Relaxed surfaces of Rh3GaMg3 (I4mm)

Miller indices refer to the conventional cell with roughly a = 3.1 Å, c = 22.3 Å. A slab's termination, or an adsorbate's site, needn't be the most stable one. Unless it was free, the lattice is the bulk crystal's, which may come from another functional.

A (001) slab (1 Ga, 3 Mg and 3 Rh atoms), relaxed in RPBE with the first 4 atoms held:
7
Lattice="3.1251 0 0 0 3.1251 0 0 0 23.5916" pbc="T T F"
Mg 0 0 5.935
Rh 1.563 1.563 7.388
Mg 0 0 9.018
Rh 1.563 1.563 10.692
Ga 0 0 12.103
Rh 1.563 1.563 13.607
Mg 0 0 15.12

A (001) slab with Cl added as an adsorbate (1 Cl, 4 Ga, 12 Mg and 12 Rh atoms), relaxed in RPBE with the first 16 atoms held:
29
Lattice="6.2503 0 0 0 6.2503 0 0 0 23.5916" pbc="T T F"
Mg 0 0 5.935
Mg 3.125 0 5.935
Mg 0 3.125 5.935
Mg 3.125 3.125 5.935
Rh 1.563 1.563 7.388
Rh 4.688 1.563 7.388
Rh 1.563 4.688 7.388
Rh 4.688 4.688 7.388
Mg 0 0 9.018
Mg 3.125 0 9.018
Mg 0 3.125 9.018
Mg 3.125 3.125 9.018
Rh 1.563 1.563 10.692
Rh 4.688 1.563 10.692
Rh 1.563 4.688 10.692
Rh 4.688 4.688 10.692
Ga 3.128 0 12.131
Ga 6.247 0 12.131
Ga 3.147 3.125 12.123
Ga 6.229 3.125 12.123
Rh 1.563 1.569 13.573
Rh 1.563 4.681 13.573
Rh 4.688 1.526 13.654
Rh 4.688 4.724 13.654
Mg 3.127 3.125 15.11
Mg 6.248 3.125 15.11
Mg 0.06 0 15.276
Mg 3.065 0 15.276
Cl 1.563 0 17.303

A (001) slab with Cl added as an adsorbate (1 Cl, 4 Ga, 12 Mg and 12 Rh atoms), relaxed in RPBE with the first 16 atoms held:
29
Lattice="6.2503 0 0 0 6.2503 0 0 0 23.5916" pbc="T T F"
Mg 0 0 5.968
Mg 3.125 0 5.968
Mg 0 3.125 5.968
Mg 3.125 3.125 5.968
Rh 1.563 1.563 7.478
Rh 4.688 1.563 7.478
Rh 1.563 4.688 7.478
Rh 4.688 4.688 7.478
Ga 0 0 8.978
Ga 3.125 0 8.978
Ga 0 3.125 8.978
Ga 3.125 3.125 8.978
Rh 1.563 1.563 10.399
Rh 4.688 1.563 10.399
Rh 1.563 4.688 10.399
Rh 4.688 4.688 10.399
Mg 0 0.001 12.084
Mg 3.125 0.026 12.086
Mg 0 3.125 12.084
Mg 3.125 3.099 12.086
Rh 1.499 1.563 13.746
Rh 4.751 1.563 13.746
Rh 1.568 4.688 13.654
Rh 4.682 4.688 13.654
Mg 3.125 0.01 15.112
Mg 3.125 3.115 15.112
Mg 0 3.188 15.31
Mg 0 6.187 15.31
Cl 0 4.688 17.326

A (001) slab with Cl added as an adsorbate (1 Cl, 4 Ga, 12 Mg and 12 Rh atoms), relaxed in RPBE with the first 16 atoms held:
29
Lattice="6.2503 0 0 0 6.2503 0 0 0 23.5916" pbc="T T F"
Mg 0 0 5.935
Mg 3.125 0 5.935
Mg 0 3.125 5.935
Mg 3.125 3.125 5.935
Rh 1.563 1.563 7.388
Rh 4.688 1.563 7.388
Rh 1.563 4.688 7.388
Rh 4.688 4.688 7.388
Mg 0 0 9.018
Mg 3.125 0 9.018
Mg 0 3.125 9.018
Mg 3.125 3.125 9.018
Rh 1.563 1.563 10.692
Rh 4.688 1.563 10.692
Rh 1.563 4.688 10.692
Rh 4.688 4.688 10.692
Ga 3.142 3.142 12.119
Ga 6.232 3.137 12.126
Ga 3.137 6.232 12.126
Ga 6.242 6.242 12.13
Rh 1.57 1.57 13.52
Rh 4.685 1.552 13.627
Rh 1.552 4.685 13.627
Rh 4.702 4.702 13.668
Mg 3.132 3.132 15.132
Mg 0.014 0.014 15.242
Mg 3.074 0.026 15.193
Mg 0.026 3.074 15.193
Cl 1.176 1.176 17.157
